Relaxed structures: Pb2GeBr6

In Pb2GeBr6, every Br atom was replaced by Cl or I. Each began in the structure of Pb2GeBr6, and the atoms and the lattice relaxed within its symmetry.

Pb2GeBr6 (R-3m), relaxed in r2SCAN+rVV10 (our DFT code):
{"group": "R-3m", "cell": {"a": 4.241, "c": 57.197}, "sites": [["Br", "6c", 0, 0, 0.0785], ["Br", "6c", 0, 0, 0.193], ["Br", "6c", 0, 0, 0.3074], ["Ge", "3a", 0, 0, 0], ["Pb", "6c", 0, 0, 0.4427]]}

Pb2GeBr6 (R-3m), relaxed in rev-vdW-DF2 (CP2K):
{"group": "R-3m", "cell": {"a": 4.327, "c": 56.258}, "sites": [["Br", "6c", 0, 0, 0.0776], ["Br", "6c", 0, 0, 0.1921], ["Br", "6c", 0, 0, 0.3067], ["Ge", "3a", 0, 0, 0], ["Pb", "6c", 0, 0, 0.4427]]}

Pb2GeCl6 (started in R-3m), unstable to distortion according to a learned potential, relaxed in r2SCAN+rVV10 (our DFT code):
{"group": "C2/m", "cell": {"a": 7.226, "b": 4.172, "c": 17.389, "beta": 97.95}, "sites": [["Cl", "4i", 0.0782, 0, 0.2345], ["Cl", "4i", 0.1918, 0.5, 0.0755], ["Cl", "4i", 0.1937, 0, 0.5809], ["Ge", "2a", 0, 0, 0], ["Pb", "4i", 0.0578, 0.5, 0.6733]]}

Pb2GeI6 (started in R-3m), relaxed in r2SCAN+rVV10 (our DFT code):
{"group": "C2/m", "cell": {"a": 7.669, "b": 4.426, "c": 21.321, "beta": 96.89}, "sites": [["Ge", "2a", 0, 0, 0], ["I", "4i", 0.0788, 0, 0.2365], ["I", "4i", 0.1928, 0.5, 0.0783], ["I", "4i", 0.193, 0, 0.5788], ["Pb", "4i", 0.0572, 0.5, 0.6712]]}

Pb2GeI6 (R-3m), relaxed in rev-vdW-DF2 (CP2K):
{"group": "R-3m", "cell": {"a": 4.502, "c": 63.678}, "sites": [["Ge", "3a", 0, 0, 0], ["I", "6c", 0, 0, 0.0784], ["I", "6c", 0, 0, 0.1925], ["I", "6c", 0, 0, 0.3067], ["Pb", "6c", 0, 0, 0.4429]]}

Pb2GeCl6 (C2/m), held on the lattice of Pb2GeBr6, relaxed in rVV10 (our DFT code):
{"group": "C2/m", "cell": {"a": 7.453, "b": 4.3, "c": 19.011, "beta": 97.52}, "sites": [["Cl", "4i", 0.0803, 0, 0.2412], ["Cl", "4i", 0.19, 0.5, 0.0698], ["Cl", "4i", 0.1971, 0, 0.5906], ["Ge", "2a", 0, 0, 0], ["Pb", "4i", 0.0584, 0.5, 0.6747]]}

Pb2GeCl6 (C2/m), held on the lattice of Pb2GeBr6, relaxed in r2SCAN+rVV10 (our DFT code):
{"group": "C2/m", "cell": {"a": 7.347, "b": 4.241, "c": 19.221, "beta": 97.32}, "sites": [["Cl", "4i", 0.0802, 0, 0.2411], ["Cl", "4i", 0.1892, 0.5, 0.0677], ["Cl", "4i", 0.1984, 0, 0.5946], ["Ge", "2a", 0, 0, 0], ["Pb", "4i", 0.0591, 0.5, 0.6768]]}
